Relaxed point defects in SrLu2S4 (Cmcm)

Each is one defect in a periodic cell, named by the atoms that it adds and removes. Nearby atoms may have rearranged, and its site needn't be the most stable one. Unless it was free, the lattice is the bulk crystal's, which may come from another functional.

S in place of one Lu atom (Lu19S41Sr10, charge -1), relaxed in r2SCAN+rVV10:
70
Lattice="-9.706 -6.3584 0 9.706 -6.3584 0 0 0 13.1742" pbc="T T T"
S -7.706 -6.445 0.037
S 0 -6.412 0.021
S -3.838 -6.465 0.075
Lu 5.806 -4.791 0.813
Lu -1.968 -4.7 0.828
Lu 1.956 -4.686 0.829
Lu -5.922 -4.66 0.867
S 2.217 -9.076 1.477
S -3.902 -3.007 1.456
S -0.005 -2.99 1.459
S 3.912 -3.004 1.484
S -2.037 -9.382 1.567
S -0.19 -10.482 1.969
Sr -2.015 -1.556 3.127
Sr 1.929 -1.43 3.095
Sr 0.052 -7.762 3.196
Sr -3.91 -7.742 3.3
S -5.89 -5.634 3.299
S -1.934 -5.626 3.272
S 1.966 -5.591 3.272
S 5.874 -5.646 3.28
S -0.213 -12.007 3.361
Sr 3.909 -7.748 3.362
S -0.003 -2.873 5.039
S -1.933 -9.252 5.092
S 1.911 -9.285 5.085
S -3.881 -2.946 5.07
S 3.867 -2.904 5.057
Lu -5.85 -4.642 5.68
Lu -1.923 -4.637 5.655
Lu 1.928 -4.616 5.655
Lu 5.823 -4.622 5.66
Lu -0.016 -10.926 5.811
S 3.882 -6.354 6.516
S -7.794 -6.337 6.585
S -3.887 -6.336 6.569
S -0.005 -6.338 6.572
S 7.762 -6.323 6.611
Lu -5.823 -8.066 7.474
Lu 5.818 -8.058 7.461
Lu -1.962 -8.045 7.502
Lu 1.947 -8.032 7.485
Lu -0.01 -1.697 7.469
S -1.946 -3.422 8.048
S -3.888 -9.786 8.074
S 3.866 -9.773 8.062
S -0.01 -9.733 8.137
S 1.942 -3.415 8.056
S 5.801 -7.099 9.84
Sr -3.893 -4.921 9.839
Sr 1.926 -11.317 9.938
S -5.806 -7.096 9.863
S -1.95 -7.049 9.883
S 1.944 -7.045 9.853
Sr 0.004 -4.897 9.87
Sr 3.888 -4.925 9.922
S 0.004 -0.758 9.873
Sr -1.932 -11.327 9.96
S 3.883 -9.846 11.626
S -1.933 -3.457 11.64
S -3.863 -9.793 11.667
S 0.004 -9.817 11.689
S 1.923 -3.422 11.654
Lu 1.907 -8.151 12.238
Lu -1.865 -8.146 12.229
Lu 5.829 -8.114 12.246
Lu -5.835 -8.068 12.296
Lu -0.007 -1.621 12.333
S 3.865 -6.34 13.023
S 7.665 -6.454 13.146

S in place of one Lu atom (Lu19S41Sr10, charge -3), loosely relaxed in r2SCAN+rVV10:
70
Lattice="-9.706 -6.3584 0 9.706 -6.3584 0 0 0 13.1742" pbc="T T T"
S 7.67 -6.509 0.056
Lu -1.982 -4.765 0.776
Lu -5.99 -4.717 0.824
Lu 1.967 -4.707 0.849
Lu 5.915 -4.681 0.883
S 2.089 -9.188 1.449
S -3.983 -3.105 1.37
S -0.005 -3.022 1.423
S -2.098 -9.214 1.455
S 3.861 -2.99 1.47
S 0.536 -11.159 2.944
Sr -2.127 -1.728 2.933
Sr -0.011 -7.946 3.018
Sr 1.862 -1.228 3.067
Sr -3.885 -7.782 3.223
Sr 3.883 -7.752 3.175
S -1.906 -5.622 3.248
S 1.884 -5.671 3.271
S 5.839 -5.672 3.298
S -5.734 -5.604 3.289
S 9.201 -6.234 4.021
S 0.001 -2.931 5.036
S 3.89 -2.887 5.023
S -1.916 -9.205 5.067
S 2.067 -9.076 5.126
S -3.849 -2.863 5.068
Lu 0.142 -10.803 5.621
Lu -1.905 -4.624 5.646
Lu 1.955 -4.597 5.619
Lu -5.797 -4.564 5.659
Lu 5.887 -4.61 5.659
S -3.865 -6.291 6.574
S -7.709 -6.234 6.637
S 3.91 -6.244 6.642
S 0.025 -6.272 6.661
S 7.725 -6.19 6.89
Lu -5.812 -8.015 7.422
Lu -0.016 -1.613 7.394
Lu -1.914 -7.999 7.478
Lu 1.987 -7.976 7.529
Lu 5.843 -7.991 7.487
S -3.869 -9.705 8.046
S -1.94 -3.374 8.032
S 1.939 -3.35 8.01
S 0.039 -9.698 8.059
S 3.911 -9.739 8.078
Sr -1.921 -11.305 9.831
S -5.821 -7.099 9.837
Sr -0.004 -4.879 9.798
Sr 3.882 -4.876 9.807
Sr 1.921 -11.304 9.854
S 5.782 -7.06 9.887
S -1.939 -7.042 9.863
S 1.958 -6.995 9.896
Sr -3.89 -4.939 9.867
S 0.009 -0.758 9.852
S -3.891 -9.861 11.619
S -0.002 -9.831 11.61
S 3.84 -9.832 11.602
S -1.943 -3.452 11.615
S 1.916 -3.464 11.634
Lu -1.91 -8.207 12.25
Lu 1.874 -8.164 12.249
Lu -5.838 -8.11 12.254
Lu 5.798 -8.088 12.259
Lu -0.029 -1.644 12.3
S -3.907 -6.376 13.048
S -7.72 -6.498 13.155
S -0.018 -6.421 13.156
S 3.88 -6.384 13.152

S in place of one Lu atom (Lu19S41Sr10, charge -2, atomic moments summing to 0.7 μB), loosely relaxed in r2SCAN+rVV10:
70
Lattice="-9.706 -6.3584 0 9.706 -6.3584 0 0 0 13.1742" pbc="T T T"
S -7.7 -6.541 0.045
S 7.684 -6.539 0.067
Lu 1.986 -4.751 0.79
Lu -1.997 -4.749 0.786
Lu -5.987 -4.713 0.863
Lu 5.968 -4.708 0.868
S -3.964 -3.08 1.428
S -0.001 -3.074 1.417
S 3.934 -3.068 1.435
S -2.066 -9.189 1.48
S 2.089 -9.15 1.483
S 0.142 -10.909 2.587
Sr -2.047 -1.673 3.004
Sr 2.012 -1.621 3.032
Sr -0.001 -7.802 3.086
Sr -3.91 -7.724 3.186
Sr 3.9 -7.712 3.218
S -5.955 -5.658 3.317
S 5.949 -5.673 3.314
S -1.946 -5.585 3.269
S 1.933 -5.581 3.275
S -0.075 -12.543 3.768
S -1.967 -9.169 5.07
S 1.997 -9.156 5.089
S -3.881 -2.872 5.057
S -0.003 -2.868 5.056
S 3.894 -2.875 5.051
Lu 0.023 -10.791 5.634
Lu -5.826 -4.586 5.674
Lu -1.938 -4.594 5.659
Lu 1.946 -4.585 5.658
Lu 5.851 -4.592 5.664
S -3.885 -6.284 6.593
S 0.004 -6.259 6.621
S 3.894 -6.278 6.592
S -7.752 -6.205 6.727
S 7.758 -6.205 6.752
Lu -5.838 -8.003 7.465
Lu -1.944 -7.986 7.498
Lu 1.958 -7.985 7.506
Lu 5.844 -7.995 7.471
Lu -0.002 -1.608 7.457
S -1.937 -3.364 8.039
S 1.933 -3.358 8.039
S -3.885 -9.712 8.052
S 0.004 -9.702 8.051
S 3.894 -9.713 8.063
Sr -1.918 -11.298 9.832
Sr 1.922 -11.304 9.837
Sr -3.896 -4.914 9.836
Sr -0.002 -4.889 9.819
Sr 3.891 -4.901 9.836
S -5.81 -7.088 9.87
S 5.806 -7.078 9.874
S -1.949 -7.03 9.877
S 1.95 -7.022 9.882
S -0.001 -0.75 9.889
S -3.857 -9.867 11.624
S 3.846 -9.86 11.624
S 0.006 -9.845 11.623
S -1.941 -3.474 11.62
S 1.929 -3.458 11.625
Lu -1.889 -8.202 12.243
Lu 1.883 -8.183 12.245
Lu -5.812 -8.121 12.266
Lu 5.813 -8.123 12.264
Lu -0.015 -1.659 12.327
S 3.91 -6.405 13.137
S -3.905 -6.414 13.155
S -0.013 -6.422 13.161

Sr in place of one S atom (Lu20S39Sr11, charge +2), relaxed in r2SCAN+rVV10:
70
Lattice="-9.706 -6.3584 0 9.706 -6.3584 0 0 0 13.1742" pbc="T T T"
S -0.001 -6.368 0.05
S -3.91 -6.402 0.097
S 3.915 -6.406 0.101
Lu -0.007 -10.955 0.194
Lu -1.966 -4.662 0.831
Lu 1.965 -4.667 0.828
Lu -5.877 -4.681 0.885
Lu 5.883 -4.684 0.89
S 0.003 -2.954 1.447
S -1.782 -9.39 1.489
S 1.791 -9.383 1.473
S -3.947 -2.969 1.486
S 3.949 -2.971 1.484
Sr 0.051 -11.042 3.292
Sr -3.921 -7.723 3.294
Sr 3.918 -7.722 3.292
Sr 0 -7.468 3.293
S -6.222 -5.71 3.288
S 6.201 -5.714 3.294
S -2.049 -5.508 3.29
S 2.048 -5.503 3.291
Sr -1.979 -1.796 3.293
Sr 1.985 -1.81 3.296
S -1.779 -9.395 5.103
S 1.795 -9.385 5.104
S -3.944 -2.975 5.095
S 0 -2.958 5.14
S 3.953 -2.977 5.097
Lu -5.878 -4.686 5.698
Lu 5.883 -4.689 5.697
Lu -1.963 -4.671 5.754
Lu 1.969 -4.669 5.755
Lu 0.003 -10.963 6.39
S -3.912 -6.411 6.473
S 0.003 -6.372 6.532
S 3.914 -6.409 6.483
S -7.779 -6.376 6.673
S 7.785 -6.37 6.683
Lu -5.805 -8.106 7.487
Lu 5.806 -8.104 7.484
Lu -1.98 -7.992 7.488
Lu 1.985 -7.992 7.49
Lu 0 -1.771 7.523
S -3.839 -9.805 8.062
S 3.843 -9.809 8.064
S -1.96 -3.457 8.106
S 1.959 -3.454 8.107
S 0.003 -9.551 8.362
Sr -2.001 -11.352 9.875
Sr 2.004 -11.354 9.882
S -5.767 -7.126 9.875
S 5.772 -7.126 9.874
S -1.989 -7.034 9.879
S 1.993 -7.029 9.877
Sr -3.908 -4.893 9.879
Sr 0.001 -4.94 9.877
Sr 3.915 -4.891 9.878
S 0.001 -0.712 9.879
S 0 -9.551 11.392
S -3.841 -9.805 11.696
S 3.844 -9.803 11.692
S -1.956 -3.453 11.65
S 1.963 -3.451 11.65
Lu 0.004 -1.767 12.238
Lu -5.801 -8.096 12.268
Lu 5.81 -8.102 12.264
Lu -1.979 -7.992 12.27
Lu 1.984 -7.99 12.264
S -7.783 -6.359 13.064
S 7.781 -6.37 13.078

Sr in place of one S atom (Lu20S39Sr11, charge +4), loosely relaxed in r2SCAN+rVV10:
70
Lattice="-9.706 -6.3584 0 9.706 -6.3584 0 0 0 13.1742" pbc="T T T"
S -0.007 -6.377 0.045
S -7.862 -6.37 0.122
S -3.919 -6.398 0.074
S 3.895 -6.406 0.083
Lu -0.079 -10.89 0.243
Lu -5.822 -4.67 0.849
Lu -1.962 -4.666 0.842
Lu 1.951 -4.677 0.813
Lu 5.879 -4.694 0.901
S -1.79 -9.398 1.504
S 1.82 -9.358 1.457
S -3.948 -2.963 1.48
S 3.957 -2.991 1.454
S -0.018 -2.932 1.455
Sr 0.911 -11.306 3.292
Sr -3.877 -7.78 3.29
Sr 3.898 -7.658 3.292
Sr -0.027 -7.531 3.292
S -6.103 -5.768 3.292
S 6.12 -5.722 3.291
S -2.058 -5.523 3.291
S 1.986 -5.459 3.29
Sr 2.048 -1.988 3.292
Sr -2.019 -1.771 3.29
S -1.792 -9.399 5.077
S 1.823 -9.36 5.12
S -3.946 -2.963 5.103
S 3.959 -2.991 5.127
S -0.017 -2.929 5.126
Lu -5.822 -4.669 5.734
Lu -1.959 -4.664 5.739
Lu 5.879 -4.697 5.682
Lu 1.951 -4.676 5.768
Lu -0.077 -10.886 6.34
S -7.864 -6.371 6.457
S -3.918 -6.397 6.506
S -0.007 -6.376 6.54
S 3.891 -6.406 6.502
S 7.776 -6.363 6.67
Lu -5.824 -8.101 7.495
Lu 5.801 -8.095 7.51
Lu -2.006 -8 7.499
Lu 1.981 -7.99 7.52
Lu -0.02 -1.754 7.53
S -3.864 -9.789 8.059
S 3.832 -9.802 8.074
S -1.973 -3.439 8.1
S 1.939 -3.424 8.103
S -0.018 -9.565 8.363
Sr -2.02 -11.353 9.875
Sr 1.976 -11.312 9.877
S -5.829 -7.095 9.877
S 5.748 -7.105 9.88
S -1.987 -7.037 9.877
S 1.964 -7.01 9.876
Sr -3.917 -4.91 9.879
Sr -0.023 -4.922 9.877
Sr 3.899 -4.875 9.877
S 0.01 -0.68 9.879
S -0.015 -9.566 11.396
S -3.86 -9.792 11.696
S 3.831 -9.804 11.683
S -1.971 -3.439 11.657
S 1.939 -3.426 11.652
Lu 5.801 -8.097 12.248
Lu 1.984 -7.985 12.234
Lu -0.019 -1.753 12.227
Lu -5.824 -8.105 12.257
Lu -2.006 -7.999 12.256
S 7.774 -6.367 13.094

Sr in place of one S atom (Lu20S39Sr11, charge +3, atomic moments summing to 0.3 μB), relaxed in r2SCAN+rVV10:
70
Lattice="-9.706 -6.3584 0 9.706 -6.3584 0 0 0 13.1742" pbc="T T T"
S 0.001 -6.377 0.048
S -3.904 -6.405 0.096
S 3.907 -6.405 0.093
Lu -0.004 -10.946 0.185
Lu -1.964 -4.661 0.842
Lu 1.967 -4.66 0.841
Lu -5.871 -4.677 0.895
Lu 5.877 -4.681 0.901
S 0.001 -2.965 1.445
S -1.776 -9.392 1.472
S 1.792 -9.378 1.457
S -3.941 -2.971 1.479
S 3.946 -2.971 1.476
Sr 0.08 -10.999 3.292
Sr -3.934 -7.712 3.292
Sr 3.929 -7.713 3.292
Sr -0.002 -7.47 3.292
S -6.206 -5.705 3.289
S 6.174 -5.711 3.291
S -2.048 -5.516 3.291
S 2.044 -5.512 3.291
Sr -1.961 -1.768 3.293
Sr 1.967 -1.789 3.293
S -1.774 -9.395 5.11
S 1.794 -9.38 5.127
S -3.94 -2.973 5.103
S 0.002 -2.968 5.14
S 3.947 -2.978 5.105
Lu -5.87 -4.682 5.685
Lu -1.964 -4.662 5.74
Lu 1.967 -4.667 5.744
Lu 5.88 -4.685 5.681
Lu -0.004 -10.949 6.398
S -3.903 -6.409 6.48
S -0.001 -6.382 6.534
S 3.908 -6.408 6.488
S -7.788 -6.365 6.681
S 7.789 -6.367 6.687
Lu -5.809 -8.105 7.49
Lu 5.81 -8.107 7.494
Lu -1.985 -8.007 7.502
Lu 1.988 -8.001 7.51
Lu 0.001 -1.784 7.527
S -3.844 -9.805 8.059
S 3.843 -9.806 8.061
S -1.964 -3.456 8.104
S 1.965 -3.453 8.104
S 0.002 -9.562 8.377
Sr -2.006 -11.37 9.877
Sr 2.008 -11.372 9.881
S -5.759 -7.13 9.876
S 5.762 -7.129 9.877
S -1.983 -7.031 9.877
S 1.986 -7.024 9.879
Sr -3.912 -4.901 9.88
Sr 0.001 -4.942 9.88
Sr 3.916 -4.899 9.88
S 0.001 -0.715 9.879
S 0.002 -9.56 11.379
S -3.842 -9.802 11.697
S 3.846 -9.802 11.693
S -1.962 -3.453 11.653
S 1.965 -3.451 11.653
Lu 1.987 -8.001 12.248
Lu 0.002 -1.782 12.232
Lu -5.808 -8.102 12.261
Lu 5.812 -8.102 12.262
Lu -1.982 -8.003 12.253
S -7.788 -6.359 13.068
S 7.788 -6.364 13.069

Lu in place of one S atom (Lu21S39Sr10, charge +1), loosely relaxed in r2SCAN+rVV10:
70
Lattice="-9.706 -6.3584 0 9.706 -6.3584 0 0 0 13.1742" pbc="T T T"
S -3.872 -6.408 0.062
S -0.002 -6.398 0.115
S 3.877 -6.412 0.067
Lu -0.01 -11.15 0.34
Lu -1.977 -4.631 0.84
Lu 1.978 -4.633 0.84
Lu -5.842 -4.708 0.887
Lu 5.844 -4.709 0.885
S -1.783 -9.417 1.519
S 1.785 -9.418 1.516
S -3.922 -2.939 1.498
S -0.001 -2.943 1.474
S 3.923 -2.941 1.498
Lu -0.001 -10.413 3.294
Sr -3.896 -7.792 3.291
Sr 3.9 -7.79 3.289
Sr 0.005 -7.222 3.294
S -5.954 -5.669 3.294
S 5.964 -5.667 3.294
S -2.126 -5.483 3.29
S 2.132 -5.48 3.291
Sr -1.895 -1.505 3.29
Sr 1.897 -1.502 3.282
S -1.789 -9.406 5.059
S 1.795 -9.418 5.054
S -3.917 -2.935 5.082
S 0.004 -2.935 5.107
S 3.927 -2.935 5.084
Lu -5.837 -4.705 5.7
Lu 5.85 -4.7 5.7
Lu -1.974 -4.629 5.738
Lu 1.98 -4.622 5.739
Lu 0.007 -11.129 6.237
S -3.869 -6.408 6.523
S 0.007 -6.389 6.472
S 3.876 -6.403 6.519
S -7.736 -6.415 6.702
S 7.744 -6.423 6.684
Lu -5.784 -8.108 7.484
Lu 5.789 -8.114 7.483
Lu -1.948 -8.038 7.487
Lu 1.955 -8.04 7.487
Lu 0.006 -1.787 7.522
S -3.83 -9.825 8.064
S 3.835 -9.826 8.06
S -1.961 -3.472 8.111
S 1.968 -3.473 8.113
S 0.003 -9.678 8.267
Sr -1.983 -11.377 9.879
Sr 1.987 -11.378 9.871
S -5.764 -7.141 9.88
S -1.956 -7.067 9.875
S 1.958 -7.071 9.876
S 5.766 -7.142 9.877
Sr -3.905 -4.926 9.881
Sr 0.004 -4.938 9.877
Sr 3.909 -4.926 9.877
S 0.002 -0.75 9.88
S 0.006 -9.679 11.496
S -1.96 -3.473 11.643
S 1.965 -3.475 11.644
S -3.831 -9.83 11.699
S 3.826 -9.834 11.696
Lu 0.004 -1.785 12.239
Lu -5.783 -8.117 12.272
Lu 5.784 -8.118 12.27
Lu -1.952 -8.04 12.263
Lu 1.957 -8.035 12.266
S -7.735 -6.428 13.079
S 7.731 -6.43 13.059

Lu in place of one S atom (Lu21S39Sr10, charge +3), relaxed in r2SCAN+rVV10:
70
Lattice="-9.706 -6.3584 0 9.706 -6.3584 0 0 0 13.1742" pbc="T T T"
S -3.866 -6.398 0.049
S 0.001 -6.385 0.052
S 7.785 -6.344 0.126
Lu 0.146 -11.012 0.564
Lu 5.692 -4.648 0.745
Lu -5.806 -4.655 0.871
Lu -1.936 -4.661 0.856
Lu 1.936 -4.636 0.908
S -1.91 -9.32 1.482
S 1.906 -9.326 1.477
S -3.899 -2.949 1.468
S 0.015 -2.934 1.483
S 3.889 -2.916 1.509
Lu -1.656 -11.058 3.294
Sr 3.849 -7.918 3.293
Sr -3.944 -7.648 3.296
Sr 0.06 -7.626 3.294
S 5.813 -5.722 3.295
S -5.919 -5.567 3.292
S -1.946 -5.553 3.293
S 2.073 -5.631 3.294
Sr -1.968 -1.785 3.296
Sr 1.849 -1.321 3.294
S -1.912 -9.321 5.106
S 1.908 -9.322 5.11
S -3.899 -2.951 5.118
S 0.017 -2.935 5.105
S 3.89 -2.917 5.08
Lu -5.807 -4.656 5.715
Lu -1.935 -4.664 5.732
Lu 1.936 -4.637 5.681
Lu 5.691 -4.648 5.845
Lu 0.148 -11.014 6.018
S -3.866 -6.402 6.533
S 0.002 -6.386 6.537
S 7.785 -6.346 6.455
S -7.732 -6.388 6.614
S 3.876 -6.372 6.593
Lu -5.814 -8.081 7.506
Lu 5.834 -8.084 7.494
Lu -1.934 -8.009 7.539
Lu 1.963 -8.047 7.506
Lu 0.005 -1.745 7.505
S -3.844 -9.769 8.117
S 3.883 -9.782 8.09
S -1.937 -3.425 8.096
S 1.953 -3.437 8.083
S -0.004 -9.716 8.195
Sr -1.94 -11.324 9.881
Sr 1.982 -11.325 9.88
S -5.779 -7.09 9.882
S 1.935 -7.066 9.882
S 5.837 -7.087 9.878
S -1.942 -7.026 9.88
Sr -3.888 -4.895 9.882
Sr 0.021 -4.907 9.88
Sr 3.883 -4.949 9.88
S 0.005 -0.719 9.88
S -3.844 -9.769 11.646
S -0.001 -9.713 11.564
S 3.882 -9.779 11.671
S -1.935 -3.425 11.664
S 1.956 -3.438 11.679
Lu -1.934 -8.007 12.222
Lu -5.812 -8.081 12.256
Lu 5.836 -8.083 12.264
Lu 1.964 -8.045 12.258
Lu 0.007 -1.745 12.255
S -7.732 -6.387 13.147
S 3.877 -6.373 13.173

Lu in place of one S atom (Lu21S39Sr10, charge +5), loosely relaxed in r2SCAN+rVV10:
70
Lattice="-9.706 -6.3584 0 9.706 -6.3584 0 0 0 13.1742" pbc="T T T"
S -0.02 -6.398 0.038
S 3.862 -6.417 0.069
Lu -0.186 -10.886 0.458
S -8.023 -6.371 0.795
Lu 1.929 -4.683 0.819
Lu -5.728 -4.632 0.759
Lu -1.96 -4.676 0.871
Lu 5.821 -4.692 0.89
S 3.932 -2.969 1.44
S -1.9 -9.32 1.5
S -0.051 -2.985 1.47
S -3.932 -2.933 1.479
S 1.838 -9.353 1.551
Lu 1.691 -11.278 3.271
Sr -3.85 -7.884 3.293
Sr -0.041 -7.569 3.297
Sr 3.912 -7.618 3.294
S 6.077 -5.66 3.29
S -5.7 -5.601 3.298
S -2.078 -5.58 3.292
S 1.967 -5.464 3.292
Sr 2.002 -2.021 3.295
Sr -1.986 -1.664 3.287
S 1.837 -9.371 5.029
S -1.892 -9.328 5.078
S -0.049 -2.98 5.113
S 3.937 -2.977 5.136
S -3.927 -2.928 5.097
Lu -1.964 -4.67 5.712
Lu 5.83 -4.69 5.696
Lu 1.93 -4.684 5.764
Lu -5.728 -4.632 5.829
S -7.98 -6.377 5.884
Lu -0.169 -10.893 6.127
S -0.022 -6.399 6.529
S 3.863 -6.419 6.503
S -3.925 -6.382 6.6
S 7.739 -6.362 6.662
Lu -5.79 -8.14 7.513
Lu 5.799 -8.085 7.507
Lu -1.999 -8.026 7.515
Lu 1.935 -7.988 7.518
Lu -0.046 -1.749 7.483
S -3.886 -9.802 8.092
S 3.801 -9.785 8.099
S -1.969 -3.429 8.089
S 1.928 -3.396 8.088
S -0.015 -9.675 8.259
Sr -1.999 -11.397 9.872
Sr 1.943 -11.243 9.868
S -5.899 -7.056 9.877
S 5.731 -7.116 9.875
S -1.959 -7.041 9.875
S 1.922 -7.036 9.877
Sr -3.911 -4.935 9.87
Sr -0.026 -4.888 9.878
Sr 3.867 -4.916 9.874
S 0.073 -0.701 9.883
S -0.014 -9.678 11.494
S -3.869 -9.814 11.658
S 3.802 -9.798 11.659
S -1.972 -3.434 11.667
S 1.928 -3.386 11.67
Lu -5.758 -8.161 12.225
Lu 5.797 -8.084 12.242
Lu -1.993 -8.018 12.233
Lu 1.938 -7.995 12.233
Lu -0.06 -1.751 12.28
S 7.729 -6.359 13.092
S -3.93 -6.379 13.158

Lu in place of one S atom (Lu21S39Sr10, charge +2, atomic moments summing to 1.4 μB), relaxed in r2SCAN+rVV10:
70
Lattice="-9.706 -6.3584 0 9.706 -6.3584 0 0 0 13.1742" pbc="T T T"
S -3.876 -6.401 0.061
S 0.001 -6.377 0.106
S 3.879 -6.408 0.068
Lu -0.003 -11.146 0.309
Lu -1.977 -4.629 0.843
Lu 1.98 -4.629 0.844
Lu -5.856 -4.704 0.895
Lu 5.857 -4.702 0.894
S -1.78 -9.406 1.516
S 1.782 -9.407 1.517
S -3.937 -2.949 1.486
S 0.002 -2.931 1.474
S 3.94 -2.947 1.486
Lu -0.001 -10.396 3.291
Sr -3.892 -7.771 3.291
Sr 3.898 -7.769 3.289
Sr 0.004 -7.219 3.292
S -6.01 -5.686 3.292
S 6.021 -5.683 3.292
S -2.124 -5.464 3.292
S 2.131 -5.464 3.291
Sr -1.941 -1.59 3.289
Sr 1.946 -1.588 3.289
S -1.779 -9.402 5.067
S 1.784 -9.407 5.063
S -3.935 -2.944 5.095
S 0.004 -2.928 5.109
S 3.943 -2.947 5.095
Lu -5.852 -4.701 5.688
Lu 5.86 -4.702 5.689
Lu -1.977 -4.626 5.739
Lu 1.981 -4.625 5.739
Lu 0.006 -11.144 6.272
S -3.874 -6.404 6.518
S 0.003 -6.372 6.477
S 3.879 -6.402 6.521
S -7.735 -6.429 6.679
S 7.741 -6.429 6.677
Lu -5.779 -8.112 7.494
Lu 5.783 -8.116 7.495
Lu -1.942 -8.041 7.489
Lu 1.945 -8.041 7.49
Lu 0.003 -1.797 7.53
S -3.826 -9.821 8.058
S 3.828 -9.822 8.057
S -1.965 -3.467 8.112
S 1.968 -3.468 8.112
S 0.001 -9.65 8.283
Sr -1.973 -11.37 9.876
Sr 1.976 -11.368 9.877
S -5.774 -7.134 9.878
S -1.959 -7.068 9.879
S 1.965 -7.067 9.879
S 5.778 -7.136 9.878
Sr 0.002 -4.954 9.877
Sr -3.907 -4.934 9.878
Sr 3.913 -4.934 9.874
S 0.002 -0.747 9.879
S 0.001 -9.651 11.472
S -1.964 -3.47 11.644
S 1.969 -3.471 11.644
S -3.826 -9.825 11.698
S 3.828 -9.826 11.698
Lu 0.002 -1.8 12.227
Lu -5.778 -8.116 12.259
Lu 5.784 -8.117 12.26
Lu -1.944 -8.044 12.267
Lu 1.947 -8.044 12.267
S -7.738 -6.432 13.082
S 7.739 -6.433 13.079

Lu in place of one S atom (Lu21S39Sr10, charge +4, atomic moments summing to 0.3 μB), loosely relaxed in r2SCAN+rVV10:
70
Lattice="-9.706 -6.3584 0 9.706 -6.3584 0 0 0 13.1742" pbc="T T T"
S -0.018 -6.403 0.044
S 3.857 -6.406 0.063
S -7.848 -6.364 0.272
Lu -0.158 -10.969 0.463
Lu -5.708 -4.653 0.734
Lu 1.914 -4.68 0.839
Lu -1.948 -4.655 0.89
Lu 5.818 -4.673 0.877
S -1.88 -9.338 1.486
S 1.86 -9.346 1.485
S 3.899 -2.976 1.472
S -3.914 -2.926 1.5
S -0.036 -2.946 1.485
Lu 1.618 -11.099 3.262
Sr -3.859 -7.917 3.298
Sr -0.07 -7.585 3.297
Sr 3.921 -7.631 3.294
S -5.848 -5.714 3.293
S -2.103 -5.611 3.291
S 5.971 -5.61 3.291
S 1.939 -5.524 3.291
Sr 1.971 -1.848 3.298
Sr -1.922 -1.477 3.299
S -1.883 -9.35 5.091
S 1.861 -9.371 5.075
S 3.899 -2.973 5.125
S -3.914 -2.935 5.081
S -0.033 -2.945 5.112
Lu -1.949 -4.658 5.696
Lu 1.917 -4.679 5.746
Lu 5.815 -4.678 5.709
Lu -5.717 -4.667 5.84
Lu -0.147 -10.989 6.093
S -7.832 -6.372 6.391
S -0.017 -6.412 6.516
S 3.855 -6.42 6.501
S -3.897 -6.389 6.582
S 7.736 -6.398 6.625
Lu -5.847 -8.098 7.503
Lu 5.8 -8.087 7.507
Lu -1.99 -8.047 7.499
Lu 1.934 -8.001 7.531
Lu -0.024 -1.764 7.518
S -3.897 -9.791 8.082
S 3.823 -9.778 8.101
S -1.979 -3.447 8.087
S 1.925 -3.436 8.1
S -0.014 -9.705 8.222
Sr -2.013 -11.348 9.875
Sr 1.938 -11.315 9.855
S -5.866 -7.089 9.89
S -1.956 -7.06 9.871
S 5.744 -7.095 9.876
S 1.932 -7.019 9.869
Sr -3.909 -4.953 9.878
Sr -0.037 -4.901 9.887
Sr 3.877 -4.887 9.885
S -0.002 -0.711 9.889
S -0.01 -9.698 11.51
S 3.818 -9.781 11.643
S -3.899 -9.786 11.677
S -1.977 -3.44 11.675
S 1.926 -3.425 11.667
Lu 5.795 -8.083 12.245
Lu -1.991 -8.042 12.241
Lu 1.938 -7.993 12.209
Lu -5.844 -8.098 12.274
Lu -0.025 -1.762 12.258
S 7.733 -6.392 13.128
S -3.895 -6.382 13.169
